Relaxed point defects in MgZn4Se5 (I-4)

Each is one defect in a periodic cell, named by the atoms that it adds and removes. Nearby atoms may have rearranged, and its site needn't be the most stable one. Unless it was free, the lattice is the bulk crystal's, which may come from another functional.

One Se vacancy (Mg5Se24Zn20, charge +2), relaxed in r2SCAN:
49
Lattice="0 9.0432 -5.7261 9.0432 0 -5.7261 -4.5216 -4.5216 -8.5892" pbc="T T T"
Zn 3.656 1.746 -17.225
Se 5.445 2.728 -15.843
Se 1.901 0.97 -15.674
Se 0.001 4.52 -15.745
Zn 2.301 -1.139 -14.676
Zn 0.831 2.729 -14.297
Mg 4.51 4.529 -14.28
Se 0.925 -1.916 -12.915
Se -0.953 1.828 -12.935
Se -2.647 5.453 -12.896
Se 6.377 5.494 -12.857
Se 2.625 3.594 -12.845
Zn 1.8 -3.694 -11.455
Mg -0.001 -0.023 -11.496
Zn -1.754 3.632 -11.504
Zn 7.222 3.68 -11.499
Zn 1.77 5.456 -11.454
Zn 5.413 7.257 -11.449
Mg 9.013 8.997 -11.446
Zn 5.646 -2.227 -11.122
Zn 3.39 2.238 -11.067
Se 3.57 -2.662 -10.084
Se 5.488 2.671 -10.056
Se 3.577 6.391 -10.088
Se -1.871 -0.96 -9.984
Se -0.002 4.516 -10.031
Se 7.182 8.065 -9.958
Se 1.801 0.913 -9.929
Zn -2.293 1.137 -8.965
Zn -0.836 -2.72 -8.589
Zn 2.775 -0.891 -8.566
Zn 6.276 0.856 -8.583
Mg 4.538 4.583 -8.585
Zn -0.833 6.297 -8.557
Zn 2.741 8.15 -8.591
Zn 0.905 2.773 -8.549
Se 8.131 1.806 -7.255
Se 0.961 -1.843 -7.227
Se -0.932 1.876 -7.182
Se 0.97 7.189 -7.2
Se 4.514 0.01 -7.14
Se 2.697 3.583 -7.109
Zn 1.792 5.413 -5.754
Mg 0.02 -0.015 -5.749
Zn 3.563 1.77 -5.703
Se -0.012 4.51 -4.341
Se -1.815 -0.937 -4.224
Se 1.83 0.931 -4.226
Zn 0.881 2.762 -2.92

One Se vacancy (Mg5Se24Zn20, charge -2), relaxed in r2SCAN:
49
Lattice="0 9.0432 -5.7261 9.0432 0 -5.7261 -4.5216 -4.5216 -8.5892" pbc="T T T"
Zn 3.606 1.78 -17.077
Se 5.488 2.696 -15.8
Se -0.039 4.484 -15.701
Se 2.01 0.812 -15.497
Mg 4.51 4.559 -14.364
Zn 0.972 2.685 -14.297
Zn 3.181 -1.19 -13.818
Zn 5.85 1.184 -13.762
Se 0.865 -1.86 -12.881
Se -0.917 1.813 -12.945
Se -2.699 5.422 -12.854
Se 2.694 3.626 -12.837
Se 6.385 5.46 -12.838
Zn 4.82 -1.687 -12.08
Zn 4.218 1.736 -12.017
Zn -1.785 3.608 -11.504
Zn 1.795 5.437 -11.474
Zn 5.417 7.256 -11.45
Zn 1.715 -3.623 -11.42
Zn 7.351 3.622 -11.446
Mg -0.047 -0.014 -11.317
Se 6.969 -0.982 -10.176
Se 2.029 0.977 -10.151
Se 3.538 -2.659 -10.096
Se 5.526 2.725 -10.066
Se -0.002 4.52 -10.057
Se 3.612 6.351 -10.037
Se 7.174 8.085 -9.934
Se -1.968 -0.824 -9.772
Zn 2.708 -0.844 -8.666
Zn 6.331 0.856 -8.689
Zn 1.001 2.688 -8.69
Zn -1.016 6.354 -8.726
Zn -0.957 -2.707 -8.574
Zn 2.722 8.144 -8.592
Mg 4.667 4.537 -8.49
Se 0.883 7.139 -7.284
Se 0.942 -1.817 -7.214
Se 4.518 -0.005 -7.173
Se 8.09 1.781 -7.246
Se -0.851 1.893 -7.246
Se 2.706 3.583 -7.124
Zn 1.794 5.418 -5.754
Mg -0.006 8.992 -5.756
Mg -0.084 0.007 -5.711
Zn 3.615 1.767 -5.712
Se 0.044 4.549 -4.255
Se 1.821 0.938 -4.226
Zn 0.94 2.748 -2.756

One Se vacancy (Mg5Se24Zn20, charge -1, atomic moments summing to 0.6 μB), relaxed in r2SCAN:
49
Lattice="0 9.0432 -5.7261 9.0432 0 -5.7261 -4.5216 -4.5216 -8.5892" pbc="T T T"
Zn 3.603 1.775 -17.083
Se 5.462 2.663 -15.75
Se -0.028 4.493 -15.687
Se 1.97 0.795 -15.527
Mg 4.524 4.602 -14.392
Zn 0.955 2.677 -14.294
Zn 3.053 -1.018 -13.93
Zn 5.944 0.992 -13.882
Se 0.888 -1.829 -12.863
Se -0.948 1.851 -12.938
Se 2.753 3.547 -12.868
Se -2.745 5.506 -12.827
Se 6.391 5.468 -12.848
Zn 4.921 -1.521 -12.009
Zn 4.11 1.587 -11.939
Zn -1.827 3.633 -11.473
Zn 7.344 3.623 -11.468
Zn 1.85 5.38 -11.474
Zn 1.723 -3.62 -11.419
Zn 5.423 7.257 -11.449
Mg -0.059 0.029 -11.326
Se 3.566 -2.602 -10.159
Se 7.014 -0.96 -10.14
Se 2.02 0.975 -10.145
Se 5.518 2.655 -10.129
Se -0.001 4.523 -10.073
Se 3.625 6.341 -10.035
Se 7.168 8.083 -9.919
Se -1.972 -0.817 -9.769
Zn 2.706 -0.847 -8.661
Zn 0.962 2.689 -8.699
Zn -0.978 6.355 -8.706
Zn -0.951 -2.707 -8.556
Zn 6.338 0.863 -8.649
Zn 2.735 8.14 -8.587
Mg 4.624 4.472 -8.541
Se 0.898 7.157 -7.267
Se 0.967 -1.863 -7.209
Se 4.518 0 -7.167
Se 8.097 1.83 -7.186
Se -0.885 1.855 -7.24
Se 2.677 3.566 -7.13
Zn 1.79 5.413 -5.756
Mg -0.032 -0.011 -5.701
Zn 3.633 1.784 -5.712
Mg -0.014 8.992 -5.735
Se 0.028 4.542 -4.259
Se 1.849 0.953 -4.209
Zn 0.927 2.756 -2.766

One Mg vacancy (Mg4Se25Zn20, charge -2), relaxed in r2SCAN:
49
Lattice="0 9.0432 -5.7261 9.0432 0 -5.7261 -4.5216 -4.5216 -8.5892" pbc="T T T"
Zn 3.573 1.865 -17.239
Se 5.465 2.664 -15.808
Se -0.006 4.525 -15.756
Se 1.867 0.933 -15.7
Zn 2.768 -0.984 -14.406
Zn 0.883 2.732 -14.333
Mg 4.534 4.528 -14.333
Se 0.944 -1.859 -12.945
Se 4.518 -0.017 -12.893
Se -0.937 1.856 -12.939
Se -2.775 5.412 -12.917
Se 2.671 3.578 -12.836
Se 6.384 5.464 -12.839
Zn 1.809 -3.714 -11.516
Zn 5.474 -1.865 -11.491
Mg -0.015 -0.014 -11.468
Zn 3.643 1.77 -11.458
Zn -1.827 3.707 -11.526
Zn 1.794 5.429 -11.452
Zn 7.26 3.642 -11.443
Zn 5.501 7.295 -11.388
Se 3.579 -2.668 -10.086
Se 5.466 2.658 -10.062
Se 3.593 6.39 -10.078
Se 7.297 8.16 -10.056
Se -1.859 -0.949 -9.973
Se 1.855 0.938 -9.975
Se -0.009 4.527 -10.029
Zn 2.756 -0.907 -8.592
Zn -2.74 0.892 -8.607
Zn 0.901 2.747 -8.588
Mg 4.522 4.53 -8.592
Zn -0.977 -2.779 -8.528
Zn 6.404 0.936 -8.529
Zn -0.804 6.352 -8.528
Zn 2.655 8.098 -8.529
Se 0.935 -1.855 -7.218
Se 4.529 0.002 -7.16
Se -0.934 1.853 -7.208
Se 8.172 1.741 -7.131
Se 2.662 3.592 -7.098
Se 0.885 7.307 -7.12
Zn 1.743 5.512 -5.795
Mg 0 -0.009 -5.706
Zn 3.615 1.772 -5.712
Se 0.001 4.532 -4.296
Se -1.861 -0.944 -4.236
Se 1.85 0.94 -4.228
Zn 0.802 2.716 -2.814

One Mg vacancy (Mg4Se25Zn20, charge -1, atomic moments summing to 0.7 μB), relaxed in r2SCAN:
49
Lattice="0 9.0432 -5.7261 9.0432 0 -5.7261 -4.5216 -4.5216 -8.5892" pbc="T T T"
Zn 3.568 1.88 -17.214
Se 5.468 2.667 -15.809
Se 0.013 4.519 -15.757
Se 1.879 0.916 -15.688
Zn 2.771 -0.974 -14.352
Zn 0.895 2.729 -14.321
Mg 4.529 4.528 -14.329
Se 0.944 -1.867 -12.943
Se 4.533 -0.016 -12.896
Se -0.938 1.866 -12.939
Se -2.788 5.402 -12.948
Se 2.673 3.573 -12.824
Se 6.38 5.467 -12.829
Zn 1.823 -3.717 -11.516
Zn 5.474 -1.871 -11.501
Mg -0.006 -0.007 -11.46
Zn 3.641 1.762 -11.45
Zn -1.835 3.721 -11.518
Zn 1.795 5.431 -11.451
Zn 7.255 3.637 -11.444
Zn 5.488 7.296 -11.384
Se 3.583 -2.668 -10.097
Se 5.465 2.661 -10.057
Se 3.586 6.395 -10.062
Se 7.306 8.157 -10.079
Se -1.849 -0.951 -9.974
Se 1.86 0.939 -9.967
Se -0.009 4.531 -10.029
Zn 2.754 -0.915 -8.595
Zn -2.729 0.895 -8.613
Zn 6.368 0.905 -8.56
Zn 0.898 2.745 -8.589
Mg 4.521 4.532 -8.578
Zn -0.968 -2.78 -8.523
Zn -0.843 6.346 -8.548
Zn 2.68 8.127 -8.53
Se 0.938 -1.862 -7.222
Se 4.52 0.006 -7.16
Se 8.151 1.767 -7.18
Se -0.935 1.86 -7.211
Se 2.645 3.614 -7.095
Se 0.89 7.275 -7.15
Mg 0.004 -0.009 -5.72
Zn 3.616 1.787 -5.718
Zn 1.735 5.49 -5.736
Se -1.862 -0.952 -4.256
Se -0.023 4.536 -4.275
Se 1.859 0.942 -4.239
Zn 0.845 2.719 -2.825

One Zn vacancy (Mg5Se25Zn19, charge -2), relaxed in r2SCAN:
49
Lattice="0 9.0432 -5.7261 9.0432 0 -5.7261 -4.5216 -4.5216 -8.5892" pbc="T T T"
Zn 3.616 1.794 -17.184
Se 5.445 2.673 -15.796
Se 1.859 0.924 -15.692
Se -0.025 4.574 -15.7
Zn 0.874 2.79 -14.372
Zn 2.743 -0.908 -14.297
Mg 4.484 4.523 -14.321
Se 0.944 -1.853 -12.909
Se 4.53 -0.003 -12.877
Se -0.932 1.856 -12.934
Se -2.59 5.515 -12.861
Se 2.652 3.58 -12.813
Se 6.372 5.462 -12.846
Zn 5.42 -1.879 -11.474
Zn 3.608 1.769 -11.454
Zn 7.256 3.611 -11.48
Zn -1.856 3.693 -11.512
Zn 1.755 5.517 -11.512
Zn 1.734 -3.681 -11.401
Mg -0.079 -0.018 -11.399
Zn 5.436 7.264 -11.435
Se 3.569 -2.659 -10.065
Se 5.46 2.663 -10.073
Se 3.593 6.372 -10.078
Se 1.856 0.922 -9.956
Se -0.007 4.522 -10.032
Se 7.214 8.116 -9.987
Se -1.835 -0.999 -9.909
Zn -2.713 0.843 -8.673
Zn 6.327 0.892 -8.589
Zn 0.884 2.732 -8.604
Mg 4.52 4.521 -8.589
Zn -0.886 6.319 -8.605
Zn 2.829 8.183 -8.561
Mg -4.43 -4.476 -8.541
Zn 2.681 -0.941 -8.509
Se 0.873 -1.885 -7.273
Se 4.532 0.005 -7.152
Se -0.939 1.842 -7.216
Se 8.116 1.857 -7.212
Se 0.951 7.199 -7.22
Se 2.663 3.57 -7.101
Mg 0.041 -0.067 -5.771
Zn 3.631 1.776 -5.685
Zn 1.793 5.439 -5.73
Se -0.014 4.518 -4.308
Se -1.861 -0.934 -4.249
Se 1.842 0.942 -4.24
Zn 0.975 2.793 -2.808

One Zn vacancy (Mg5Se25Zn19, charge -1, atomic moments summing to 0.7 μB), relaxed in r2SCAN:
49
Lattice="0 9.0432 -5.7261 9.0432 0 -5.7261 -4.5216 -4.5216 -8.5892" pbc="T T T"
Zn 3.619 1.791 -17.166
Se 5.462 2.649 -15.789
Se 1.841 0.967 -15.68
Se -0.018 4.547 -15.738
Zn 2.739 -0.883 -14.305
Zn 0.864 2.793 -14.295
Mg 4.505 4.516 -14.311
Se 0.945 -1.846 -12.925
Se 4.527 -0.008 -12.875
Se -0.952 1.862 -12.92
Se -2.575 5.524 -12.888
Se 2.662 3.585 -12.802
Se 6.385 5.461 -12.83
Zn 5.443 -1.877 -11.47
Zn 7.268 3.601 -11.474
Zn -1.863 3.708 -11.504
Zn 1.747 5.526 -11.505
Zn 1.751 -3.641 -11.416
Mg -0.044 -0.011 -11.407
Zn 3.618 1.77 -11.437
Zn 5.441 7.269 -11.434
Se 3.587 -2.668 -10.072
Se 5.467 2.668 -10.072
Se 3.593 6.381 -10.08
Se 1.865 0.928 -9.952
Se -0.007 4.525 -10.035
Se 7.208 8.115 -9.961
Se -1.841 -1.006 -9.948
Zn -2.718 0.825 -8.638
Zn 6.322 0.891 -8.593
Zn 0.887 2.736 -8.6
Mg 4.515 4.524 -8.584
Zn -0.888 6.318 -8.6
Zn 2.78 8.175 -8.583
Mg -4.445 -4.468 -8.533
Zn 2.687 -0.942 -8.514
Se 0.866 -1.918 -7.32
Se 4.53 0.001 -7.156
Se -0.935 1.828 -7.223
Se 8.1 1.867 -7.208
Se 0.942 7.207 -7.211
Se 2.66 3.574 -7.098
Mg 0.038 -0.094 -5.79
Zn 3.627 1.775 -5.694
Zn 1.789 5.439 -5.734
Se 1.833 0.936 -4.258
Se -0.009 4.522 -4.299
Se -1.853 -0.935 -4.25
Zn 0.943 2.762 -2.821

One interstitial Se atom (Mg5Se26Zn20, charge -2), loosely relaxed in r2SCAN:
51
Lattice="0 9.0432 -5.7261 9.0432 0 -5.7261 -4.5216 -4.5216 -8.5892" pbc="T T T"
Zn 3.557 2.255 -16.957
Se 0.056 4.449 -15.691
Se 1.874 1.022 -15.599
Se 5.495 2.847 -15.627
Zn 2.678 -0.898 -14.266
Zn 0.893 2.715 -14.154
Mg 4.543 4.66 -14.185
Se 4.589 -0.048 -12.952
Se 0.849 -1.678 -12.808
Se -0.915 1.848 -12.77
Se 2.738 3.566 -12.787
Se -2.645 5.45 -12.817
Se 6.428 5.594 -12.763
Zn 3.855 1.788 -11.522
Zn 1.713 -3.459 -11.411
Zn 5.456 -1.793 -11.442
Zn -1.757 3.66 -11.377
Zn 1.83 5.376 -11.399
Zn 5.422 7.362 -11.396
Zn 7.212 4.05 -11.065
Mg -0.107 0.091 -10.992
Se -2.191 -1.336 -10.355
Se 3.617 -2.643 -10.064
Se 2.164 0.985 -10.062
Se 3.707 6.229 -10.057
Se 5.461 2.733 -9.967
Se 7.133 8.345 -9.95
Se 0.052 4.524 -9.933
Zn -2.924 0.626 -9.004
Zn -0.99 -2.74 -8.726
Mg -4.506 -4.475 -8.616
Zn 2.751 -0.865 -8.591
Zn 6.318 0.879 -8.624
Zn -0.828 6.353 -8.563
Se -0.632 0.881 -8.486
Zn 0.983 2.684 -8.5
Zn 2.897 7.965 -8.546
Mg 4.552 4.492 -8.424
Se 0.983 -2.052 -7.303
Se 8.031 1.858 -7.217
Se 1.005 7.189 -7.153
Se 4.523 0.042 -7.142
Se 2.679 3.639 -6.961
Mg -0.028 -0.075 -6.017
Zn 3.597 1.775 -5.596
Se -0.278 2.348 -5.649
Zn 1.712 5.466 -5.534
Se -1.806 -0.958 -4.276
Se 1.993 0.489 -4.329
Se -0.071 5.061 -3.959
Zn 0.578 2.447 -3.39

One interstitial Se atom (Mg5Se26Zn20, charge -1, atomic moments summing to 0.7 μB), loosely relaxed in r2SCAN:
51
Lattice="0 9.0432 -5.7261 9.0432 0 -5.7261 -4.5216 -4.5216 -8.5892" pbc="T T T"
Zn 3.587 2.099 -16.98
Se 5.495 2.793 -15.667
Se 0.06 4.468 -15.682
Se 1.884 1.001 -15.599
Zn 2.694 -0.934 -14.3
Zn 0.897 2.721 -14.163
Mg 4.521 4.612 -14.209
Se 4.55 -0.07 -12.93
Se 0.9 -1.752 -12.837
Se -0.921 1.853 -12.789
Se 2.716 3.569 -12.77
Se -2.638 5.455 -12.807
Se 6.376 5.61 -12.787
Zn 3.77 1.758 -11.52
Zn 1.761 -3.526 -11.409
Zn 5.454 -1.801 -11.43
Zn -1.748 3.664 -11.377
Zn 1.829 5.377 -11.379
Zn 5.411 7.37 -11.387
Zn 7.106 4.011 -11.152
Mg -0.045 0.045 -11.143
Se -2.083 -1.26 -10.259
Se 3.614 -2.65 -10.052
Se 2.087 0.974 -10.021
Se 5.424 2.711 -9.99
Se 3.659 6.324 -10.04
Se 0.044 4.513 -9.911
Se 7.177 8.254 -9.942
Zn -2.943 0.65 -8.922
Mg -4.503 -4.464 -8.606
Zn -0.927 -2.734 -8.645
Zn 2.739 -0.883 -8.58
Zn 6.294 0.886 -8.602
Zn -0.849 6.351 -8.554
Zn 0.972 2.709 -8.473
Mg 4.576 4.549 -8.486
Zn 2.844 8.058 -8.524
Se -0.69 0.881 -8.274
Se 8.068 1.858 -7.262
Se 0.999 -2.02 -7.232
Se 0.982 7.203 -7.157
Se 4.509 0.042 -7.134
Se 2.748 3.658 -7.004
Se -0.309 2.441 -5.976
Mg -0.009 -0.082 -5.873
Zn 3.631 1.803 -5.637
Zn 1.774 5.462 -5.611
Se 1.947 0.665 -4.284
Se -1.828 -0.94 -4.249
Se -0.03 4.88 -4.048
Zn 0.666 2.56 -3.306

One interstitial Mg atom (Mg6Se25Zn20, charge +2), loosely relaxed in r2SCAN:
51
Lattice="0 9.0432 -5.7261 9.0432 0 -5.7261 -4.5216 -4.5216 -8.5892" pbc="T T T"
Zn 3.556 1.926 -17.051
Se 5.473 2.664 -15.768
Se -0.016 4.511 -15.754
Se 1.84 0.932 -15.675
Mg 4.506 -4.506 -14.287
Zn 2.734 -0.886 -14.297
Zn 0.899 2.745 -14.309
Mg 4.489 4.521 -14.304
Se 0.95 -1.85 -12.918
Se 4.511 -0.023 -12.854
Se -0.92 1.877 -12.912
Se 2.657 3.556 -12.826
Se -2.671 5.449 -12.823
Se 6.351 5.474 -12.835
Zn 1.774 -3.629 -11.453
Mg -0.005 -0.002 -11.454
Zn 3.603 1.778 -11.461
Zn -1.805 3.631 -11.452
Zn 1.776 5.376 -11.473
Zn 5.394 -1.831 -11.441
Zn 7.083 3.666 -11.447
Zn 5.417 7.261 -11.437
Se 3.566 -2.696 -10.086
Se 3.56 6.376 -10.103
Se 1.868 0.896 -9.976
Se 5.423 2.632 -10.047
Se -0.022 4.529 -10.031
Se 7.169 8.104 -9.962
Se 7.131 -0.988 -9.929
Se -1.831 -0.949 -9.937
Zn 0.902 2.718 -8.742
Mg 4.575 4.566 -8.651
Zn -0.911 -2.778 -8.569
Zn 2.737 -0.945 -8.612
Zn -2.858 0.824 -8.643
Zn 6.307 0.878 -8.586
Zn -0.914 6.277 -8.577
Zn 2.785 8.035 -8.526
Se 0.954 -1.921 -7.242
Se 4.517 -0.039 -7.183
Se -0.925 1.829 -7.189
Se 8.063 1.852 -7.183
Se 0.903 7.224 -7.227
Se 2.68 3.607 -7.117
Mg -0.076 -0.227 -5.725
Zn 3.763 1.724 -5.729
Mg 0.867 2.732 -5.694
Zn 1.82 5.599 -5.712
Se 1.829 0.931 -4.262
Se -0.027 4.555 -4.264
Zn 0.88 2.731 -2.69

One interstitial Zn atom (Mg5Se25Zn21, charge +2), relaxed in r2SCAN:
51
Lattice="0 9.0432 -5.7261 9.0432 0 -5.7261 -4.5216 -4.5216 -8.5892" pbc="T T T"
Mg 4.544 4.49 -19.871
Zn 3.622 1.769 -17.156
Se 5.463 2.644 -15.819
Se 1.853 0.899 -15.711
Se 0.025 4.506 -15.743
Zn 0.925 2.708 -14.331
Mg 4.526 4.491 -14.332
Zn 2.67 -0.797 -14.211
Se -0.921 1.86 -12.95
Se 0.938 -1.894 -12.92
Se 4.536 0.004 -12.894
Se 2.672 3.56 -12.853
Se -2.591 5.46 -12.814
Se 6.365 5.455 -12.836
Zn 5.311 -1.86 -11.567
Mg 0.008 0.003 -11.46
Zn 3.61 1.791 -11.458
Zn 7.236 3.603 -11.502
Zn 1.804 5.403 -11.502
Zn 5.432 7.245 -11.453
Zn 1.804 -3.661 -11.447
Zn -1.777 3.595 -11.434
Se 3.602 -2.686 -10.09
Se 5.456 2.666 -10.104
Se 0.034 4.502 -10.061
Se 3.594 6.348 -10.116
Se -1.842 -0.949 -9.974
Se 1.869 0.927 -9.984
Se 7.165 8.061 -9.944
Zn -0.871 -2.741 -8.618
Zn 2.726 -0.916 -8.643
Zn -2.731 0.895 -8.627
Zn 6.189 0.924 -8.621
Zn 0.893 2.714 -8.631
Mg 4.517 4.51 -8.614
Zn -0.927 6.161 -8.603
Zn 2.882 8.089 -8.614
Se 0.971 -1.897 -7.262
Se -0.947 1.872 -7.265
Se 4.501 -0.04 -7.174
Se 8.118 1.799 -7.207
Se 0.949 7.197 -7.219
Se 2.647 3.57 -7.13
Mg 0.01 -0.014 -5.918
Zn 3.745 1.833 -5.845
Zn 1.862 5.278 -5.602
Se -1.815 -0.94 -4.26
Se 1.837 0.917 -4.26
Se -0.044 4.517 -4.319
Zn 0.012 -0.026 -2.864
Zn 0.926 2.84 -2.864

One interstitial Zn atom (Mg5Se25Zn21, charge +1, atomic moments summing to 0.6 μB), relaxed in r2SCAN:
51
Lattice="0 9.0432 -5.7261 9.0432 0 -5.7261 -4.5216 -4.5216 -8.5892" pbc="T T T"
Mg 4.519 4.485 -19.966
Zn 3.621 1.761 -17.167
Se 5.463 2.649 -15.819
Se -0.009 4.514 -15.753
Se 1.838 0.956 -15.701
Zn 0.902 2.743 -14.31
Mg 4.523 4.494 -14.329
Zn 2.696 -0.789 -14.244
Se 0.953 -1.868 -12.922
Se 4.538 0.028 -12.889
Se -0.909 1.842 -12.926
Se 2.67 3.576 -12.837
Se -2.64 5.436 -12.846
Se 6.38 5.437 -12.841
Zn 1.785 -3.651 -11.458
Zn 5.311 -1.854 -11.547
Zn 3.616 1.793 -11.45
Zn -1.784 3.597 -11.461
Zn 7.263 3.596 -11.484
Zn 1.796 5.415 -11.487
Zn 5.438 7.237 -11.47
Mg 0.009 -0.014 -11.443
Se 3.574 -2.704 -10.087
Se 5.468 2.667 -10.093
Se 0.019 4.498 -10.057
Se 3.599 6.353 -10.117
Se -1.852 -0.95 -9.965
Se 1.87 0.931 -9.977
Se 7.17 8.067 -9.959
Zn -0.895 -2.739 -8.602
Zn 2.735 -0.915 -8.641
Zn -2.727 0.9 -8.618
Zn 6.252 0.9 -8.634
Zn 0.906 2.721 -8.613
Mg 4.528 4.521 -8.607
Zn -0.911 6.2 -8.606
Zn 2.818 8.089 -8.622
Se 0.961 -1.884 -7.253
Se -0.931 1.858 -7.251
Se 4.535 -0.049 -7.202
Se 8.066 1.895 -7.157
Se 0.977 7.098 -7.177
Se 2.675 3.564 -7.136
Mg 0.013 -0.017 -5.852
Zn 3.747 1.81 -5.835
Zn 1.857 5.304 -5.64
Se -1.89 -0.994 -4.319
Se 1.923 0.945 -4.314
Se -0.017 4.488 -4.294
Zn 0.01 -0.02 -2.868
Zn 0.921 2.768 -2.848

Se in place of one Mg atom (Mg4Se26Zn20, charge +2), relaxed in r2SCAN:
50
Lattice="0 9.0432 -5.7261 9.0432 0 -5.7261 -4.5216 -4.5216 -8.5892" pbc="T T T"
Zn 3.702 1.719 -17.116
Se 5.475 2.684 -15.783
Se 0.025 4.505 -15.762
Se 1.868 0.944 -15.709
Zn 2.716 -0.849 -14.27
Zn 0.939 2.741 -14.297
Mg 4.509 4.52 -14.291
Se 0.93 -1.845 -12.954
Se 4.52 0.021 -12.897
Se -0.916 1.874 -12.946
Se 2.676 3.57 -12.802
Se -2.615 5.485 -12.812
Se 6.368 5.45 -12.794
Mg 0.014 0.018 -11.451
Zn 7.25 3.584 -11.465
Zn 1.789 5.415 -11.471
Zn 5.345 7.233 -11.495
Zn 1.777 -3.526 -11.423
Zn 5.355 -1.719 -11.43
Zn 3.624 1.78 -11.416
Zn -1.754 3.559 -11.408
Se 3.59 -2.666 -10.065
Se 3.571 6.369 -10.055
Se -1.847 -0.928 -9.965
Se 1.855 0.947 -9.958
Se 5.479 2.655 -10.047
Se 0 4.545 -10.016
Se 7.147 8.079 -9.915
Zn -0.827 -2.705 -8.66
Zn 2.705 -0.895 -8.607
Zn 6.215 0.816 -8.642
Zn -2.725 0.91 -8.593
Zn 0.888 2.732 -8.593
Mg 4.517 4.508 -8.581
Zn -1.005 6.272 -8.615
Zn 2.798 8.204 -8.648
Se 8.085 1.866 -7.259
Se 0.934 -1.87 -7.208
Se -0.938 1.856 -7.227
Se 0.955 7.145 -7.249
Se 4.484 -0.005 -7.15
Se 2.639 3.604 -7.11
Mg -0.009 0.002 -5.758
Se 9.036 -0.005 -5.735
Zn 3.61 1.811 -5.741
Zn 1.824 5.37 -5.646
Se -1.859 -0.963 -4.269
Se 1.85 0.942 -4.264
Se -0.015 4.495 -4.291
Zn 0.994 2.752 -2.895

Se in place of one Mg atom (Mg4Se26Zn20, charge -2), loosely relaxed in r2SCAN:
50
Lattice="0 9.0432 -5.7261 9.0432 0 -5.7261 -4.5216 -4.5216 -8.5892" pbc="T T T"
Zn 3.593 1.793 -17.196
Se 5.452 2.64 -15.763
Se -0.072 4.586 -15.737
Se 1.776 1.141 -15.6
Zn 0.777 2.875 -14.256
Mg 4.534 4.494 -14.28
Zn 2.579 -0.634 -13.986
Se -0.946 1.821 -12.878
Se -2.775 5.316 -12.905
Se 0.883 -1.877 -12.794
Se 4.536 0.003 -12.764
Se 2.647 3.583 -12.804
Se 6.416 5.43 -12.828
Zn 1.81 -3.776 -11.452
Zn 5.436 -1.974 -11.517
Zn -1.829 3.657 -11.467
Mg -0.083 -0.027 -11.352
Zn 3.625 1.816 -11.401
Zn 7.282 3.605 -11.426
Zn 1.826 5.413 -11.396
Zn 5.533 7.244 -11.37
Se 3.582 -2.727 -10.061
Se 5.486 2.578 -10.09
Se 3.665 6.308 -10.057
Se 0.025 4.434 -10.025
Se 7.295 8.101 -9.991
Se -1.932 -0.981 -9.888
Se 1.857 0.895 -9.935
Zn 2.788 -0.948 -8.581
Zn -2.789 0.886 -8.562
Mg 4.645 4.448 -8.556
Zn -0.824 6.245 -8.601
Zn 2.732 8.067 -8.608
Zn -0.992 -2.763 -8.452
Zn 6.516 0.687 -8.523
Zn 0.926 2.691 -8.537
Se 7.579 2.812 -7.423
Se 0.973 -1.898 -7.196
Se 4.597 -0.06 -7.164
Se -0.929 1.807 -7.198
Se 0.982 7.104 -7.249
Se 2.73 3.548 -7.109
Zn 3.715 1.752 -5.762
Mg 0.027 -0.049 -5.715
Zn 1.793 5.404 -5.736
Se -1.851 -1.102 -4.356
Se 1.952 0.883 -4.329
Se 0.059 4.476 -4.297
Zn 0.876 2.509 -2.754
Se -0.352 0.629 -1.476

Se in place of one Mg atom (Mg4Se26Zn20, charge +1, atomic moments summing to 0.7 μB), loosely relaxed in r2SCAN:
50
Lattice="0 9.0432 -5.7261 9.0432 0 -5.7261 -4.5216 -4.5216 -8.5892" pbc="T T T"
Zn 3.618 1.792 -17.171
Se 5.442 2.655 -15.78
Se 1.851 0.943 -15.688
Se -0.004 4.507 -15.749
Zn 2.675 -0.857 -14.251
Zn 0.908 2.741 -14.3
Mg 4.499 4.512 -14.299
Se 0.912 -1.865 -12.921
Se 4.505 0.001 -12.884
Se -0.932 1.852 -12.93
Se 2.657 3.568 -12.808
Se 6.351 5.449 -12.809
Se -2.569 5.513 -12.721
Zn 1.788 -3.62 -11.457
Zn 7.249 3.61 -11.466
Zn 1.788 5.417 -11.464
Zn 5.346 -1.729 -11.392
Mg -0.006 -0.006 -11.43
Zn 3.608 1.777 -11.43
Zn -1.779 3.543 -11.392
Zn 5.433 7.261 -11.437
Se 3.561 -2.671 -10.052
Se 5.456 2.669 -10.073
Se 3.594 6.359 -10.084
Se -1.87 -0.953 -9.951
Se 1.849 0.939 -9.952
Se -0.001 4.519 -10.018
Se 7.168 8.097 -9.938
Se -4.157 -4.339 -8.889
Zn -0.847 -2.723 -8.609
Zn 2.73 -0.887 -8.581
Zn -2.739 0.894 -8.589
Zn 6.215 0.857 -8.637
Zn 0.891 2.728 -8.575
Mg 4.517 4.517 -8.58
Zn -1.001 6.251 -8.611
Zn 2.785 8.146 -8.64
Se 8.033 1.958 -7.3
Se 0.977 7.062 -7.302
Se 0.946 -1.856 -7.2
Se -0.947 1.85 -7.214
Se 4.509 -0.008 -7.138
Se 2.655 3.581 -7.104
Mg -0.006 0.001 -5.734
Zn 3.609 1.79 -5.725
Zn 1.811 5.363 -5.667
Se -0.025 4.529 -4.3
Se -1.862 -0.952 -4.24
Se 1.849 0.932 -4.237
Zn 0.94 2.767 -2.903
